Relaxed structures from a DFT study of gaseous SiCl2I2; name: dichlorodiiodosilane

They can include metastable forms and fragments. An ion may have rearranged or come apart. Learned potentials proposed many of the starting structures.

The neutral form of SiCl2I2 (2 Cl, 2 I and 1 Si atoms, singlet), relaxed in ωB97X-D3(BJ):
5
pbc="F F F"
Si 0.064 0.025 -0.02
Cl 1.55 -1.076 -0.85
Cl 0.7 1.942 0.148
I -0.448 -0.838 2.15
I -1.867 -0.053 -1.428

The cation of SiCl2I2 (2 Cl, 2 I and 1 Si atoms, charge +1, doublet), relaxed in ωB97X-D3(BJ):
5
pbc="F F F"
Si 0.249 0.118 -0.138
Cl 1.562 -1.009 -1.098
Cl 0.652 2.055 -0.125
I -0.398 -0.764 2.033
I -2.065 -0.4 -0.672

The anion of SiCl2I2 (2 Cl, 2 I and 1 Si atoms, charge -1, doublet), relaxed in ωB97X-D3(BJ):
5
pbc="F F F"
Si -0.209 -0.083 0.073
Cl 1.376 -1.124 -0.835
Cl 0.531 1.883 0.168
I 0.143 -0.824 2.589
I -1.841 0.149 -1.995
